Relaxed structures from a DFT study of gaseous NiI(NH2); name: amidoiodonickel

They can include metastable forms and fragments. An ion may have rearranged or come apart. Learned potentials proposed many of the starting structures.

The neutral form of NiI(NH2) (2 H, 1 I, 1 N and 1 Ni atoms, triplet), relaxed in ωB97X-D3(BJ):
5
pbc="F F F"
Ni 0.773 -0.134 -0.228
I 3.068 -0.524 -0.895
N -0.91 0.156 0.266
H -1.73 -0.142 -0.245
H -1.2 0.644 1.103

The cation of NiI(NH2) (2 H, 1 I, 1 N and 1 Ni atoms, charge +1, doublet), relaxed in ωB97X-D3(BJ):
5
pbc="F F F"
Ni 0.624 1.227 -1.086
I 1.419 -1.022 0.072
N -0.364 0.042 0.129
H -1.116 -0.555 -0.205
H -0.562 0.307 1.09

The anion of NiI(NH2) (2 H, 1 I, 1 N and 1 Ni atoms, charge -1, doublet), relaxed in ωB97X-D3(BJ):
5
pbc="F F F"
Ni 0.787 -0.123 -0.264
I 3.106 -0.475 -1.054
N -0.929 0.138 0.318
H -1.763 -0.213 -0.131
H -1.202 0.672 1.131
